Relaxed surfaces of Hf2NSc (R3m)

Miller indices refer to the conventional cell with roughly a = 3.2 Å, c = 161.2 Å. A slab's termination, or an adsorbate's site, needn't be the most stable one. Unless it was free, the lattice is the bulk crystal's, which may come from another functional.

A (0001) slab (14 Hf, 7 N and 7 Sc atoms), relaxed in r2SCAN with the first 22 atoms held:
28
Lattice="3.191 0 0 -1.5955 2.7635 0 0 0 65.9306" pbc="T T F"
Hf 0 0 12.51
Hf 1.595 0.921 15.025
Hf 0 0 17.559
Hf 1.595 0.921 20.086
Hf 0 0 22.615
Hf 1.595 0.921 25.146
Hf 0 0 27.674
Hf 1.595 0.921 30.206
Hf 0 0 32.734
Hf 1.595 0.921 35.26
Hf 0 0 37.803
Hf 1.595 0.921 40.363
N 0 1.842 41.645
Sc 0 0 42.99
N 1.595 0.921 44.26
Sc 0 1.842 45.564
N 0 0 46.858
Sc 1.595 0.921 48.149
N 0 1.842 49.455
Sc 0 0 50.734
N 1.595 0.921 52.055
Sc 0 1.842 53.311
Hf 0 0 7.537
Hf 1.595 0.921 9.908
N 0 0 54.659
Sc 1.595 0.921 55.874
N 0 1.842 57.301
Sc 0 0 58.436
